Relaxed structures: La0.5Bi0.5AlO3/KTa0.25Sb0.75O3 on NaTaO3(001)

Each layer is strained to the substrate's lattice, and an alloy is one ordered cell. In a superlattice, the layers' middles were held while the interfaces relaxed.

A superlattice of the two layers (Al13Bi6K11La7O72Sb8Ta3), relaxed in r2SCAN:
120
Lattice="5.49 0 0 0 5.49 0 0.0001 -0.0001 46.2388" pbc="T T T"
O 4.061 4.121 0.035
Al 2.794 2.747 0.142
Ta 5.428 5.484 0.118
O 0.044 0.01 2.043
K 0.001 2.745 2.002
O 2.706 2.733 2.011
K 2.73 5.489 2.024
Sb 0.002 0 4.046
O 1.372 1.363 4.041
O 4.127 1.371 4.001
Sb 2.742 2.744 3.967
O 1.363 4.116 4.03
O 4.118 4.127 3.992
K 2.746 -0.001 5.99
K 0 2.745 5.989
O 2.756 2.747 5.991
O 5.481 5.487 6.024
Ta 0 0 8
O 1.377 1.375 8
O 4.115 1.377 8
Sb 2.745 2.745 8
O 1.375 4.113 8
O 4.113 4.115 8
O 0 0 10.002
K 2.745 0 10.009
K 0 2.745 10.009
O 2.745 2.745 10.005
Sb 0 0 11.999
O 1.361 1.385 11.999
O 4.106 1.361 11.999
Sb 2.745 2.745 11.999
O 1.385 4.129 11.999
O 4.129 4.105 11.999
O 0 0 13.996
K 2.745 0 13.99
K 0 2.745 13.99
O 2.745 2.745 13.993
Ta 0.001 0 15.98
O 1.381 1.369 15.984
O 4.12 1.382 15.999
Sb 2.743 2.745 15.983
O 1.367 4.106 15.987
O 4.107 4.12 15.997
O 0.018 0.003 17.991
O 2.72 2.746 17.99
K 5.488 2.739 17.963
K 2.744 5.486 17.956
O 4.28 3.957 19.947
Sb 5.486 0.003 19.98
O 3.898 1.16 20.004
O 1.218 1.531 20.021
Sb 2.748 2.749 19.978
O 1.589 4.339 20.066
O 5.412 0 21.924
O 2.795 2.752 21.926
K 5.487 2.759 22.096
La 2.768 0.009 22.21
O 1.445 1.311 23.824
O 1.466 4.196 23.816
Al 0.037 0.065 23.89
O 4.067 1.295 23.933
Al 2.659 2.739 23.879
O 4.123 4.132 23.983
O 2.78 2.744 25.736
Bi 5.151 3.039 25.688
La 2.667 0.076 25.76
O 0.137 5.363 25.754
O 4.15 4.077 27.439
O 4.052 1.293 27.514
Al 5.473 0.079 27.62
Al 2.786 2.724 27.605
O 1.382 1.357 27.729
O 1.419 4.134 27.768
Bi 0.378 2.928 29.429
La 2.815 0.067 29.458
O 2.803 2.756 29.463
O 5.276 5.376 29.47
O 1.391 1.359 31.125
O 1.391 4.131 31.125
Al 0 0 31.322
Al 2.745 2.745 31.322
O 4.099 1.359 31.519
O 4.099 4.131 31.519
O 0.25 0 33.186
La 2.662 0 33.186
O 2.675 2.745 33.186
Bi 5.091 2.745 33.186
O 4.099 1.359 34.854
O 4.099 4.131 34.854
Al 0 0 35.051
Al 2.745 2.745 35.051
O 1.391 1.359 35.248
O 1.391 4.131 35.248
La 2.828 0 36.916
O 5.24 0 36.916
Bi 0.399 2.745 36.916
O 2.815 2.745 36.916
O 1.375 1.338 38.591
O 1.318 4.069 38.645
Al 5.455 0.067 38.742
Al 2.855 2.732 38.789
O 4.065 1.328 38.936
O 4.07 4.151 38.964
La 2.778 0.079 40.635
O 2.474 2.739 40.631
Bi 0.167 3.094 40.607
O 0.23 5.372 40.62
O 4.056 4.167 42.32
O 4.065 1.326 42.382
Al 5.462 0.057 42.485
Al 2.853 2.74 42.469
O 1.298 4.066 42.582
O 1.375 1.323 42.662
Bi 0.456 2.749 44.326
O 2.704 2.792 44.346
O 5.343 5.446 44.334
La 2.818 5.487 44.369
O 1.399 1.383 46.087
O 1.385 4.087 46.119
O 4.067 1.37 46.234
